Relaxed surfaces of Ba4Zr3TiO12 (P4/mmm)

Miller indices refer to the conventional cell with roughly a = 4.2 Å, c = 16.8 Å. A slab's termination, or an adsorbate's site, needn't be the most stable one. Unless it was free, the lattice is the bulk crystal's, which may come from another functional.

A (201) slab with OH added as an adsorbate (32 Ba, 1 H, 97 O, 8 Ti and 24 Zr atoms, net moment 1 μB), relaxed in HSE06+D4 with the first 92 atoms held:
162
Lattice="8.3295 0 0 0 33.3937 0 0 0 24.0655" pbc="T T F"
O 1.436 23.766 6.431
O 6.902 23.779 6.415
Ba 0.051 6.373 6.893
O 1.953 8.284 7.031
O 6.415 8.305 6.999
O 4.164 24.715 7.03
Ti 2.327 25.028 7.125
Ti 6.004 25.03 7.118
O 1.945 26.877 7.142
O 6.382 26.88 7.14
Ba 0.051 10.225 7.338
Ba 4.231 10.161 7.273
O 2.093 12.293 7.444
O 6.22 12.276 7.441
O 4.164 28.877 7.438
O 0 29.019 7.478
Zr 2.073 28.969 7.501
Zr 6.256 28.971 7.501
Ba 4.162 14.309 7.791
Ba 0.002 14.354 7.795
O 2.118 31.027 7.761
O 6.212 31.028 7.759
O 0.001 33.103 7.937
O 4.164 33.157 7.941
O 2.063 16.408 7.966
O 6.267 16.415 7.962
Zr 2.083 33.103 8.028
Zr 6.247 33.109 8.028
O 0.008 4.036 8.158
O 2.054 1.811 8.29
O 6.278 1.811 8.283
Ba 4.175 18.519 8.306
Ba 8.318 18.515 8.319
Ba 8.325 22.621 8.343
O 4.162 3.92 8.428
O 2.126 20.508 8.515
O 6.204 20.496 8.496
Zr 2.112 3.832 8.583
Zr 6.219 3.844 8.578
O 6.318 5.976 8.649
O 1.995 5.998 8.686
Ba 4.153 22.519 8.745
Ti 2.279 7.925 8.762
Ti 6.323 7.936 8.752
O 4.129 8.009 8.938
O 2.064 24.673 8.94
O 6.271 24.67 8.927
O 8.221 7.94 8.989
O 2.082 9.872 9.198
O 6.247 9.872 9.198
Ba 0 26.577 9.199
Ba 4.165 26.577 9.199
O 0 11.995 9.465
Zr 2.082 11.992 9.465
O 4.165 11.995 9.465
Zr 6.247 11.992 9.465
O 2.082 28.692 9.465
O 6.247 28.692 9.465
O 2.082 14.08 9.727
O 6.247 14.08 9.727
Ba 0 30.774 9.727
Ba 4.165 30.774 9.727
O 0 16.177 9.991
Zr 2.082 16.177 9.991
O 4.165 16.177 9.991
Zr 6.247 16.177 9.991
O 2.082 32.874 9.991
O 6.247 32.874 9.991
Ba 0 1.581 10.255
Ba 4.165 1.581 10.255
O 2.082 18.275 10.254
O 6.247 18.275 10.254
O 2.082 3.663 10.516
O 6.247 3.663 10.516
O 0 20.359 10.516
Zr 2.082 20.363 10.517
O 4.165 20.359 10.516
Zr 6.247 20.363 10.517
Ba 0 5.777 10.782
Ba 4.165 5.777 10.782
O 2.082 22.483 10.783
O 6.247 22.483 10.783
O 2.082 7.699 11.024
O 6.247 7.699 11.024
O 0 24.396 11.024
Ti 2.082 24.396 11.024
O 4.165 24.396 11.024
Ti 6.247 24.396 11.024
Ba 0 9.621 11.265
Ba 4.165 9.621 11.265
O 2.082 26.309 11.264
O 6.247 26.309 11.264
O 4.167 28.431 11.494
O 2.102 11.686 11.589
O 6.258 11.703 11.584
O 0.002 28.353 11.568
Zr 2.08 28.421 11.608
Zr 6.254 28.421 11.609
O 2.044 30.51 11.823
O 6.301 30.508 11.825
Ba 0.011 13.751 11.932
Ba 4.177 13.754 11.928
O 0.01 32.681 12.005
O 2.081 15.869 12.118
O 6.26 15.856 12.113
O 4.173 32.508 12.146
Zr 2.091 32.627 12.154
Zr 6.257 32.625 12.151
O 2.18 1.314 12.345
O 6.199 1.305 12.33
Ba 4.167 17.923 12.417
Ba 8.328 17.917 12.375
O 4.189 3.519 12.462
O 0.035 3.218 12.58
O 6.289 20.066 12.645
Zr 2.087 3.449 12.745
Zr 6.31 3.449 12.729
O 2.04 20.118 12.671
Ba 0.018 22.267 12.7
Ti 1.878 7.511 12.803
Ti 6.193 7.513 12.801
O 6.314 5.53 12.932
O 0.095 7.442 12.86
Ba 4.167 22.246 12.909
O 2.065 24.212 12.853
O 6.267 24.206 12.856
O 2.214 5.59 12.963
O 4.406 7.367 13.075
Ba 0.002 26.057 13.118
Ba 4.164 26.091 13.129
O 2.138 9.302 13.307
O 6.339 9.341 13.274
Zr 2.103 11.421 13.524
Zr 6.268 11.419 13.519
O 0.033 11.436 13.605
O 4.191 11.408 13.604
O 2.182 28.193 13.581
O 6.148 28.189 13.581
Ba 4.168 30.191 13.71
Ba 0.008 30.351 13.747
O 2.116 13.499 13.802
O 6.257 13.497 13.806
Zr 6.259 15.563 14.049
O 0.013 15.551 14.11
Zr 2.087 15.571 14.051
O 4.172 15.595 14.107
O 1.914 32.331 14.121
O 6.429 32.34 14.123
Ba 0.012 1.036 14.261
Ba 4.191 1.135 14.274
O 6.298 17.626 14.338
O 2.045 17.658 14.353
O 2.418 3.028 14.614
O 5.964 3.014 14.604
O 4.174 19.597 14.561
Zr 2.033 19.683 14.577
Zr 6.269 19.65 14.559
Ba 4.232 5.138 14.651
O 8.312 19.912 14.688
O 5.489 21.442 15.203
O 2.403 21.554 15.355
H 3.278 21.667 15.739

A (201) slab (32 Ba, 96 O, 8 Ti and 24 Zr atoms), relaxed in RPBE with the first 64 atoms held:
160
Lattice="8.4453 0 0 0 33.8568 0 0 0 24.1795" pbc="T T F"
O 2.111 10.012 10.483
O 6.334 10.012 10.483
Ba 0 26.941 10.483
Ba 4.223 26.941 10.483
O 0 12.163 10.754
Zr 2.111 12.162 10.754
O 4.223 12.163 10.754
Zr 6.334 12.162 10.754
O 2.111 29.091 10.754
O 6.334 29.091 10.754
O 2.111 14.276 11.019
O 6.334 14.276 11.019
Ba 0 31.2 11.019
Ba 4.223 31.2 11.019
O 0 16.402 11.287
Zr 2.111 16.402 11.287
O 4.223 16.402 11.287
Zr 6.334 16.402 11.287
O 2.111 33.33 11.287
O 6.334 33.33 11.287
Ba 0 1.603 11.554
Ba 4.223 1.603 11.554
O 2.111 18.528 11.554
O 6.334 18.528 11.554
O 2.111 3.712 11.819
O 6.334 3.712 11.819
O 0 20.64 11.819
Zr 2.111 20.641 11.819
O 4.223 20.64 11.819
Zr 6.334 20.641 11.819
Ba 0 5.863 12.09
Ba 4.223 5.863 12.09
O 2.111 22.792 12.09
O 6.334 22.792 12.09
O 2.111 7.806 12.334
O 6.334 7.806 12.334
O 0 24.734 12.334
Ti 2.111 24.734 12.334
O 4.223 24.734 12.334
Ti 6.334 24.734 12.334
Ba 0 9.749 12.578
Ba 4.223 9.749 12.578
O 2.111 26.677 12.578
O 6.334 26.677 12.578
O 2.111 11.9 12.849
O 6.334 11.9 12.849
O 0 28.828 12.849
Zr 2.111 28.827 12.848
O 4.223 28.828 12.849
Zr 6.334 28.827 12.848
Ba 0 14.009 13.114
Ba 4.223 14.009 13.114
O 2.111 30.941 13.114
O 6.334 30.941 13.114
O 2.111 16.138 13.381
O 6.334 16.138 13.381
O 0 33.067 13.381
Zr 2.111 33.067 13.381
O 4.223 33.067 13.381
Zr 6.334 33.067 13.381
O 2.111 1.336 13.649
O 6.334 1.336 13.649
Ba 0 18.268 13.649
Ba 4.223 18.268 13.649
O 1.471 24.139 7.609
O 6.978 24.153 7.591
Ba 0.07 6.414 8.145
O 1.989 8.408 8.249
O 6.513 8.441 8.214
O 4.221 25.071 8.271
Ti 6.079 25.402 8.349
Ti 2.366 25.398 8.357
O 1.989 27.269 8.375
O 6.452 27.273 8.373
Ba 4.324 10.312 8.529
Ba 0.078 10.361 8.598
O 2.119 12.482 8.718
O 6.288 12.453 8.713
O 4.221 29.306 8.694
O 0 29.426 8.73
Zr 2.103 29.377 8.775
Zr 6.342 29.382 8.775
O 2.141 31.466 9.019
O 6.305 31.467 9.018
Ba 4.219 14.488 9.066
Ba 0.01 14.558 9.071
O 2.076 16.634 9.247
O 6.368 16.652 9.245
O 0.002 33.575 9.199
O 4.223 33.617 9.202
Zr 2.112 33.555 9.309
Zr 6.334 33.565 9.309
O 0.017 4.084 9.435
O 6.362 1.842 9.547
Ba 8.432 22.949 9.456
O 2.091 1.841 9.557
Ba 4.234 18.788 9.591
Ba 8.43 18.752 9.61
O 4.222 3.969 9.714
O 2.169 20.788 9.799
O 6.282 20.776 9.782
Zr 2.147 3.868 9.871
Zr 6.3 3.887 9.865
O 2.031 6.086 9.926
O 6.407 6.055 9.874
Ti 2.339 8.031 9.985
Ti 6.439 8.044 9.974
Ba 4.202 22.84 10.044
O 8.316 8.044 10.235
O 4.178 8.124 10.172
O 2.08 25.019 10.183
O 6.374 25.015 10.169
O 4.236 3.536 13.839
O 0.031 3.314 13.943
O 6.329 20.247 13.971
Zr 2.109 3.498 14.136
Zr 6.401 3.506 14.121
Ti 1.908 7.625 14.149
O 2.118 20.374 14.067
Ba 8.347 22.617 14.148
O 0.107 7.539 14.223
Ti 6.27 7.661 14.154
O 2.111 24.542 14.227
O 6.332 24.603 14.181
O 6.379 5.596 14.329
Ba 4.36 22.623 14.265
O 2.261 5.663 14.355
O 4.46 7.488 14.453
Ba 0.002 26.496 14.468
Ba 4.22 26.525 14.482
O 2.161 9.461 14.634
O 6.427 9.492 14.603
Zr 2.118 11.601 14.82
Zr 6.344 11.686 14.834
O 0.037 11.611 14.941
O 4.239 11.589 14.933
O 2.14 28.561 14.877
O 6.302 28.573 14.879
O 2.135 13.711 15.102
O 6.35 13.72 15.103
Ba 4.231 30.705 15.061
Ba 8.443 30.764 15.081
Zr 2.114 15.74 15.339
O 0.024 15.821 15.445
O 4.215 15.824 15.444
Zr 6.336 15.919 15.372
O 2.038 32.735 15.418
O 6.389 32.724 15.418
Ba 0.033 1.042 15.597
Ba 4.255 1.109 15.618
O 2.124 17.897 15.674
O 6.341 17.927 15.681
O 2.392 3.004 16.01
O 6.07 3.027 16.007
Ba 4.304 5.248 16.041
Zr 2.117 19.802 15.969
Zr 6.351 20.202 15.992
O 6.343 22.106 16.012
O 0.11 20.192 16.255
O 4.116 20.215 16.256

A (201) slab (32 Ba, 96 O, 8 Ti and 24 Zr atoms), relaxed in RPBE with the first 98 atoms held:
160
Lattice="8.4453 0 0 0 33.8568 0 0 0 24.1795" pbc="T T F"
O 6.978 24.153 6.341
O 1.471 24.139 6.359
Ba 0.07 6.414 6.895
O 1.989 8.408 6.999
O 6.513 8.441 6.964
O 4.221 25.071 7.021
Ti 2.366 25.398 7.107
Ti 6.079 25.402 7.099
O 1.989 27.269 7.125
O 6.452 27.273 7.123
Ba 4.324 10.312 7.279
Ba 0.078 10.361 7.348
O 4.221 29.306 7.444
O 2.119 12.482 7.468
O 6.288 12.453 7.463
O 0 29.426 7.48
Zr 2.103 29.377 7.525
Zr 6.342 29.382 7.525
Ba 4.219 14.488 7.816
Ba 0.01 14.558 7.821
O 2.141 31.466 7.769
O 6.305 31.467 7.768
O 0.002 33.575 7.949
O 2.076 16.634 7.997
O 6.368 16.652 7.995
O 4.223 33.617 7.952
Zr 2.112 33.555 8.059
Zr 6.334 33.565 8.059
O 0.017 4.084 8.185
Ba 8.432 22.949 8.206
O 2.091 1.841 8.307
O 6.362 1.842 8.297
Ba 4.234 18.788 8.341
Ba 8.43 18.752 8.36
O 4.222 3.969 8.464
O 2.169 20.788 8.549
O 6.282 20.776 8.532
Zr 2.147 3.868 8.621
Zr 6.3 3.887 8.615
O 6.407 6.055 8.624
O 2.031 6.086 8.676
Ti 2.339 8.031 8.735
Ti 6.439 8.044 8.724
Ba 4.202 22.84 8.794
O 4.178 8.124 8.922
O 2.08 25.019 8.933
O 6.374 25.015 8.919
O 8.316 8.044 8.985
O 2.111 10.012 9.233
O 6.334 10.012 9.233
Ba 0 26.941 9.233
Ba 4.223 26.941 9.233
O 0 12.163 9.504
Zr 2.111 12.162 9.504
O 4.223 12.163 9.504
Zr 6.334 12.162 9.504
O 2.111 29.091 9.504
O 6.334 29.091 9.504
O 2.111 14.276 9.769
O 6.334 14.276 9.769
Ba 0 31.2 9.769
Ba 4.223 31.2 9.769
O 0 16.402 10.037
Zr 2.111 16.402 10.037
O 4.223 16.402 10.037
Zr 6.334 16.402 10.037
O 2.111 33.33 10.037
O 6.334 33.33 10.037
Ba 0 1.603 10.304
Ba 4.223 1.603 10.304
O 2.111 18.528 10.304
O 6.334 18.528 10.304
O 2.111 3.712 10.569
O 6.334 3.712 10.569
O 0 20.64 10.569
Zr 2.111 20.641 10.569
O 4.223 20.64 10.569
Zr 6.334 20.641 10.569
Ba 0 5.863 10.84
Ba 4.223 5.863 10.84
O 2.111 22.792 10.84
O 6.334 22.792 10.84
O 2.111 7.806 11.084
O 6.334 7.806 11.084
O 0 24.734 11.084
Ti 2.111 24.734 11.084
O 4.223 24.734 11.084
Ti 6.334 24.734 11.084
Ba 0 9.749 11.328
Ba 4.223 9.749 11.328
O 2.111 26.677 11.328
O 6.334 26.677 11.328
O 2.111 11.9 11.599
O 6.334 11.9 11.599
O 0 28.828 11.599
Zr 2.111 28.827 11.598
O 4.223 28.828 11.599
Zr 6.334 28.827 11.598
O 2.098 30.933 11.873
O 6.357 30.931 11.866
Ba 4.259 13.963 12.014
Ba 8.43 13.963 12.013
O 0.01 33.115 12.117
O 2.111 16.023 12.22
O 6.347 16.102 12.233
O 4.23 32.96 12.254
Zr 2.123 33.073 12.281
Zr 6.347 33.072 12.278
O 2.207 1.319 12.478
O 6.288 1.308 12.471
Ba 8.37 18.184 12.543
O 4.245 3.56 12.607
Ba 4.315 18.181 12.553
O 0.038 3.259 12.716
O 6.331 20.228 12.753
Zr 2.12 3.498 12.897
Zr 6.407 3.504 12.878
Ti 1.903 7.615 12.897
Ti 6.279 7.641 12.9
O 2.117 20.429 12.851
Ba 8.362 22.599 12.874
O 6.331 24.601 12.93
O 0.102 7.539 12.972
Ba 4.349 22.603 12.992
O 2.11 24.542 12.978
O 6.408 5.592 13.073
O 2.248 5.66 13.103
O 4.473 7.467 13.208
Ba 0.002 26.474 13.21
Ba 4.221 26.499 13.226
O 2.168 9.441 13.405
O 6.429 9.479 13.372
Zr 2.122 11.572 13.572
Zr 6.347 11.626 13.586
O 2.151 28.57 13.639
O 6.284 28.583 13.642
O 0.036 11.587 13.666
O 4.243 11.566 13.659
Ba 4.242 30.592 13.813
Ba 0.01 30.692 13.842
O 6.352 13.671 13.918
O 2.138 13.657 13.951
Zr 2.12 15.704 14.164
Zr 6.345 15.866 14.223
O 0.025 15.781 14.32
O 4.223 15.787 14.309
O 1.954 32.748 14.263
O 6.488 32.732 14.262
Ba 0.032 1.049 14.415
Ba 4.261 1.161 14.433
O 2.125 17.89 14.414
O 6.344 17.889 14.484
Zr 2.119 19.802 14.723
O 2.413 3.052 14.786
O 6.071 3.062 14.777
Ba 4.308 5.257 14.8
Zr 6.354 20.223 14.775
O 6.34 22.116 14.788
O 0.106 20.167 15.032
O 4.126 20.184 15.028

A (201) slab with H added as an adsorbate (32 Ba, 1 H, 96 O, 8 Ti and 24 Zr atoms, net moment 0.5 μB), relaxed in RPBE with the first 92 atoms held:
161
Lattice="8.4453 0 0 0 33.8568 0 0 0 24.1795" pbc="T T F"
O 0.11 20.192 6.675
O 4.116 20.215 6.673
O 2.392 3.004 6.919
O 6.07 3.027 6.922
Ba 4.304 5.248 6.889
Zr 6.351 20.202 6.937
O 6.343 22.106 6.917
Zr 2.117 19.802 6.961
O 6.341 17.927 7.248
Ba 0.033 1.042 7.333
Ba 4.255 1.109 7.312
O 2.124 17.897 7.255
O 0.024 15.821 7.485
O 4.215 15.824 7.486
O 2.038 32.735 7.511
O 6.389 32.724 7.511
Zr 2.114 15.74 7.591
Zr 6.336 15.919 7.558
O 2.135 13.711 7.827
O 6.35 13.72 7.826
Ba 8.443 30.764 7.848
Ba 4.231 30.705 7.869
O 0.037 11.611 7.989
O 4.239 11.589 7.996
Zr 2.118 11.601 8.11
Zr 6.344 11.686 8.096
O 2.14 28.561 8.053
O 6.302 28.573 8.05
O 2.161 9.461 8.296
O 6.427 9.492 8.327
Ba 4.22 26.525 8.447
O 4.46 7.488 8.476
Ba 0.002 26.496 8.461
O 6.379 5.596 8.6
O 2.261 5.663 8.574
O 0.107 7.539 8.706
Ba 4.36 22.623 8.664
O 2.111 24.542 8.703
O 6.332 24.603 8.749
Zr 2.109 3.498 8.794
Zr 6.401 3.506 8.809
Ti 1.908 7.625 8.78
Ti 6.27 7.661 8.775
Ba 8.347 22.617 8.781
O 2.118 20.374 8.862
O 0.031 3.314 8.986
O 6.329 20.247 8.958
O 4.236 3.536 9.091
O 2.111 1.336 9.281
O 6.334 1.336 9.281
Ba 0 18.268 9.28
Ba 4.223 18.268 9.28
O 2.111 16.138 9.548
O 6.334 16.138 9.548
O 0 33.067 9.548
Zr 2.111 33.067 9.548
O 4.223 33.067 9.548
Zr 6.334 33.067 9.548
Ba 0 14.009 9.816
Ba 4.223 14.009 9.816
O 2.111 30.941 9.815
O 6.334 30.941 9.815
O 2.111 11.9 10.081
O 6.334 11.9 10.081
O 0 28.828 10.081
Zr 2.111 28.827 10.081
O 4.223 28.828 10.081
Zr 6.334 28.827 10.081
Ba 0 9.749 10.351
Ba 4.223 9.749 10.351
O 2.111 26.677 10.351
O 6.334 26.677 10.351
O 2.111 7.806 10.596
O 6.334 7.806 10.596
O 0 24.734 10.596
Ti 2.111 24.734 10.596
O 4.223 24.734 10.596
Ti 6.334 24.734 10.596
Ba 0 5.863 10.84
Ba 4.223 5.863 10.84
O 2.111 22.792 10.84
O 6.334 22.792 10.84
O 2.111 3.712 11.11
O 6.334 3.712 11.11
O 0 20.64 11.11
Zr 2.111 20.641 11.11
O 4.223 20.64 11.11
Zr 6.334 20.641 11.11
Ba 0 1.603 11.375
Ba 4.223 1.603 11.375
O 2.111 18.528 11.376
O 6.334 18.528 11.376
O 0.001 16.422 11.656
O 4.222 16.432 11.747
O 2.096 33.322 11.742
O 6.337 33.329 11.743
Zr 2.113 16.419 11.782
Zr 6.337 16.423 11.767
O 2.092 14.299 12.009
O 6.346 14.303 12.018
Ba 4.209 31.274 12.098
Ba 8.437 31.263 12.098
O 4.217 12.227 12.19
Zr 2.128 12.153 12.314
Zr 6.327 12.161 12.31
O 8.44 12.177 12.298
Ba 4.2 27.066 12.346
O 2.119 29.088 12.283
O 6.301 29.081 12.29
O 2.109 10.041 12.487
O 6.258 10.054 12.507
Ba 8.423 27.015 12.488
O 8.293 8.072 12.706
O 4.164 8.113 12.772
Ba 4.232 22.879 12.805
O 2.12 25.007 12.769
Ti 2.328 8.043 12.943
O 6.405 24.955 12.944
O 2.016 6.08 13.002
Ti 6.417 8.065 12.962
Zr 2.142 3.898 13.056
Zr 6.298 3.923 13.061
O 6.399 6.053 13.058
O 6.294 20.825 13.146
O 2.135 20.864 13.128
Ba 0.088 22.931 13.055
O 4.216 3.971 13.204
Ba 4.248 18.848 13.349
O 2.087 1.851 13.407
O 6.348 1.856 13.423
Ba 8.428 18.782 13.36
O 0.008 4.079 13.483
Zr 2.1 33.621 13.696
Zr 6.33 33.645 13.695
O 2.017 16.708 13.774
O 6.433 16.736 13.766
O 4.213 33.607 13.823
O 8.437 33.586 13.838
Ba 4.227 14.447 13.942
Ba 0.007 14.601 13.911
O 2.104 31.467 13.994
O 6.306 31.47 13.999
Zr 2.097 29.406 14.241
Zr 6.312 29.438 14.242
O 2.184 12.438 14.316
O 6.214 12.437 14.316
O 8.417 29.375 14.324
Ba 0.076 10.338 14.403
O 4.2 29.346 14.368
Ba 4.313 10.269 14.502
Ti 2.327 25.421 14.579
O 2.013 27.248 14.569
O 6.32 27.237 14.617
O 1.977 8.395 14.685
O 6.493 8.429 14.728
Ti 6.01 25.449 14.682
Ba 0.054 6.421 14.798
O 4.197 25.011 14.791
O 1.167 24.339 15.303
O 7.027 24.384 15.778
H 8.032 24.414 15.817

A (201) slab with H added as an adsorbate (32 Ba, 1 H, 96 O, 8 Ti and 24 Zr atoms, net moment 0.3 μB), relaxed in RPBE with the first 98 atoms held:
161
Lattice="8.4453 0 0 0 33.8568 0 0 0 24.1795" pbc="T T F"
O 6.978 24.153 6.341
O 1.471 24.139 6.359
Ba 0.07 6.414 6.895
O 1.989 8.408 6.999
O 6.513 8.441 6.964
O 4.221 25.071 7.021
Ti 2.366 25.398 7.107
Ti 6.079 25.402 7.099
O 1.989 27.269 7.125
O 6.452 27.273 7.123
Ba 4.324 10.312 7.279
Ba 0.078 10.361 7.348
O 4.221 29.306 7.444
O 2.119 12.482 7.468
O 6.288 12.453 7.463
O 0 29.426 7.48
Zr 2.103 29.377 7.525
Zr 6.342 29.382 7.525
Ba 4.219 14.488 7.816
Ba 0.01 14.558 7.821
O 2.141 31.466 7.769
O 6.305 31.467 7.768
O 0.002 33.575 7.949
O 2.076 16.634 7.997
O 6.368 16.652 7.995
O 4.223 33.617 7.952
Zr 2.112 33.555 8.059
Zr 6.334 33.565 8.059
O 0.017 4.084 8.185
Ba 8.432 22.949 8.206
O 2.091 1.841 8.307
O 6.362 1.842 8.297
Ba 4.234 18.788 8.341
Ba 8.43 18.752 8.36
O 4.222 3.969 8.464
O 2.169 20.788 8.549
O 6.282 20.776 8.532
Zr 2.147 3.868 8.621
Zr 6.3 3.887 8.615
O 6.407 6.055 8.624
O 2.031 6.086 8.676
Ti 2.339 8.031 8.735
Ti 6.439 8.044 8.724
Ba 4.202 22.84 8.794
O 4.178 8.124 8.922
O 2.08 25.019 8.933
O 6.374 25.015 8.919
O 8.316 8.044 8.985
O 2.111 10.012 9.233
O 6.334 10.012 9.233
Ba 0 26.941 9.233
Ba 4.223 26.941 9.233
O 0 12.163 9.504
Zr 2.111 12.162 9.504
O 4.223 12.163 9.504
Zr 6.334 12.162 9.504
O 2.111 29.091 9.504
O 6.334 29.091 9.504
O 2.111 14.276 9.769
O 6.334 14.276 9.769
Ba 0 31.2 9.769
Ba 4.223 31.2 9.769
O 0 16.402 10.037
Zr 2.111 16.402 10.037
O 4.223 16.402 10.037
Zr 6.334 16.402 10.037
O 2.111 33.33 10.037
O 6.334 33.33 10.037
Ba 0 1.603 10.304
Ba 4.223 1.603 10.304
O 2.111 18.528 10.304
O 6.334 18.528 10.304
O 2.111 3.712 10.569
O 6.334 3.712 10.569
O 0 20.64 10.569
Zr 2.111 20.641 10.569
O 4.223 20.64 10.569
Zr 6.334 20.641 10.569
Ba 0 5.863 10.84
Ba 4.223 5.863 10.84
O 2.111 22.792 10.84
O 6.334 22.792 10.84
O 2.111 7.806 11.084
O 6.334 7.806 11.084
O 0 24.734 11.084
Ti 2.111 24.734 11.084
O 4.223 24.734 11.084
Ti 6.334 24.734 11.084
Ba 0 9.749 11.328
Ba 4.223 9.749 11.328
O 2.111 26.677 11.328
O 6.334 26.677 11.328
O 2.111 11.9 11.599
O 6.334 11.9 11.599
O 0 28.828 11.599
Zr 2.111 28.827 11.598
O 4.223 28.828 11.599
Zr 6.334 28.827 11.598
O 2.089 30.954 11.877
O 6.369 30.952 11.878
Ba 0.003 13.948 11.99
Ba 4.237 13.942 11.989
O 0.011 33.178 12.108
O 2.118 16.079 12.231
O 6.338 16.161 12.254
O 4.232 32.98 12.273
Zr 2.12 33.065 12.281
Zr 6.345 33.067 12.276
O 2.23 1.345 12.489
O 6.269 1.336 12.47
Ba 4.245 18.17 12.483
Ba 8.399 18.198 12.52
O 4.248 3.618 12.582
O 0.038 3.284 12.725
Ba 8.427 22.587 12.707
O 2.144 20.394 12.787
Ba 4.25 22.609 12.796
Zr 2.122 3.474 12.891
Zr 6.398 3.484 12.873
Ti 1.904 7.608 12.896
Ti 6.272 7.603 12.894
O 6.347 20.516 12.89
O 0.104 7.575 12.978
O 2.121 24.514 12.987
O 6.326 24.512 12.981
O 6.415 5.63 13.055
O 2.242 5.695 13.098
O 4.475 7.512 13.203
Ba 0.002 26.457 13.197
Ba 4.221 26.485 13.216
O 2.169 9.484 13.406
O 6.427 9.527 13.377
Zr 2.123 11.562 13.573
Zr 6.35 11.57 13.573
O 2.158 28.606 13.644
O 6.284 28.607 13.644
O 0.031 11.65 13.677
O 4.247 11.629 13.67
Ba 4.228 30.547 13.824
O 2.134 13.706 13.934
O 6.349 13.747 13.917
Ba 0.005 30.656 13.852
Zr 2.117 15.725 14.172
Zr 6.338 15.775 14.202
O 0.011 15.852 14.314
O 4.228 15.853 14.314
O 1.931 32.78 14.264
O 6.527 32.791 14.265
Ba 0.01 0.981 14.426
O 2.122 17.937 14.436
Ba 4.254 1.135 14.451
O 6.336 17.987 14.574
Zr 2.111 19.855 14.684
O 2.475 3.108 14.787
O 6.033 3.091 14.773
Ba 4.286 5.212 14.824
Zr 6.264 19.958 14.867
O 0.143 20.291 14.881
O 4.161 20.296 14.877
O 6.399 21.038 16.608
H 7.307 21.175 16.916

A (201) slab with H added as an adsorbate (32 Ba, 1 H, 96 O, 8 Ti and 24 Zr atoms, net moment 0.2 μB), relaxed in RPBE with the first 98 atoms held:
161
Lattice="8.4453 0 0 0 33.8568 0 0 0 24.1795" pbc="T T F"
O 6.978 24.153 6.341
O 1.471 24.139 6.359
Ba 0.07 6.414 6.895
O 1.989 8.408 6.999
O 6.513 8.441 6.964
O 4.221 25.071 7.021
Ti 2.366 25.398 7.107
Ti 6.079 25.402 7.099
O 1.989 27.269 7.125
O 6.452 27.273 7.123
Ba 4.324 10.312 7.279
Ba 0.078 10.361 7.348
O 4.221 29.306 7.444
O 2.119 12.482 7.468
O 6.288 12.453 7.463
O 0 29.426 7.48
Zr 2.103 29.377 7.525
Zr 6.342 29.382 7.525
Ba 4.219 14.488 7.816
Ba 0.01 14.558 7.821
O 2.141 31.466 7.769
O 6.305 31.467 7.768
O 0.002 33.575 7.949
O 2.076 16.634 7.997
O 6.368 16.652 7.995
O 4.223 33.617 7.952
Zr 2.112 33.555 8.059
Zr 6.334 33.565 8.059
O 0.017 4.084 8.185
Ba 8.432 22.949 8.206
O 2.091 1.841 8.307
O 6.362 1.842 8.297
Ba 4.234 18.788 8.341
Ba 8.43 18.752 8.36
O 4.222 3.969 8.464
O 2.169 20.788 8.549
O 6.282 20.776 8.532
Zr 2.147 3.868 8.621
Zr 6.3 3.887 8.615
O 6.407 6.055 8.624
O 2.031 6.086 8.676
Ti 2.339 8.031 8.735
Ti 6.439 8.044 8.724
Ba 4.202 22.84 8.794
O 4.178 8.124 8.922
O 2.08 25.019 8.933
O 6.374 25.015 8.919
O 8.316 8.044 8.985
O 2.111 10.012 9.233
O 6.334 10.012 9.233
Ba 0 26.941 9.233
Ba 4.223 26.941 9.233
O 0 12.163 9.504
Zr 2.111 12.162 9.504
O 4.223 12.163 9.504
Zr 6.334 12.162 9.504
O 2.111 29.091 9.504
O 6.334 29.091 9.504
O 2.111 14.276 9.769
O 6.334 14.276 9.769
Ba 0 31.2 9.769
Ba 4.223 31.2 9.769
O 0 16.402 10.037
Zr 2.111 16.402 10.037
O 4.223 16.402 10.037
Zr 6.334 16.402 10.037
O 2.111 33.33 10.037
O 6.334 33.33 10.037
Ba 0 1.603 10.304
Ba 4.223 1.603 10.304
O 2.111 18.528 10.304
O 6.334 18.528 10.304
O 2.111 3.712 10.569
O 6.334 3.712 10.569
O 0 20.64 10.569
Zr 2.111 20.641 10.569
O 4.223 20.64 10.569
Zr 6.334 20.641 10.569
Ba 0 5.863 10.84
Ba 4.223 5.863 10.84
O 2.111 22.792 10.84
O 6.334 22.792 10.84
O 2.111 7.806 11.084
O 6.334 7.806 11.084
O 0 24.734 11.084
Ti 2.111 24.734 11.084
O 4.223 24.734 11.084
Ti 6.334 24.734 11.084
Ba 0 9.749 11.328
Ba 4.223 9.749 11.328
O 2.111 26.677 11.328
O 6.334 26.677 11.328
O 2.111 11.9 11.599
O 6.334 11.9 11.599
O 0 28.828 11.599
Zr 2.111 28.827 11.598
O 4.223 28.828 11.599
Zr 6.334 28.827 11.598
O 2.09 30.954 11.877
O 6.368 30.952 11.879
Ba 4.22 13.942 12.008
Ba 8.436 13.936 12.004
O 0.011 33.175 12.109
O 2.067 16.151 12.237
O 6.337 16.17 12.24
O 4.231 32.981 12.272
Zr 2.121 33.066 12.281
Zr 6.344 33.069 12.276
Ba 8.407 18.103 12.373
O 2.227 1.345 12.489
O 6.27 1.336 12.47
Ba 4.193 18.154 12.474
O 4.248 3.616 12.583
O 0.037 3.284 12.725
O 6.374 20.26 12.748
Ba 0.021 22.659 12.679
Zr 2.121 3.478 12.891
Zr 6.397 3.487 12.873
Ti 1.903 7.612 12.896
Ti 6.269 7.606 12.894
Ba 4.273 22.608 12.927
O 0.103 7.576 12.977
O 2.255 20.469 12.983
O 2.103 24.518 12.986
O 6.351 24.524 12.98
O 6.412 5.63 13.057
O 2.24 5.695 13.099
O 4.471 7.51 13.201
Ba 4.219 26.485 13.208
Ba 8.443 26.477 13.203
O 2.162 9.49 13.404
O 6.417 9.527 13.377
Zr 2.115 11.572 13.575
Zr 6.342 11.574 13.574
O 2.157 28.606 13.644
O 6.287 28.604 13.644
O 0.018 11.647 13.677
O 4.233 11.636 13.675
Ba 4.228 30.551 13.82
Ba 0.006 30.666 13.848
O 2.089 13.726 13.921
O 6.33 13.744 13.914
Zr 2.087 15.766 14.186
O 4.179 15.821 14.238
Zr 6.31 15.786 14.192
O 8.408 15.882 14.293
O 1.932 32.777 14.263
O 6.525 32.79 14.265
Ba 0.01 0.987 14.423
Ba 4.254 1.139 14.449
O 2.08 17.933 14.584
O 6.156 17.934 14.595
Zr 6.436 19.927 14.709
O 2.472 3.107 14.787
O 6.035 3.091 14.774
Ba 4.285 5.215 14.823
Zr 1.85 19.885 14.866
O 8.387 20.419 14.992
O 5.067 21.16 15.176
H 3.704 21.004 16.181
O 2.755 20.766 16.386
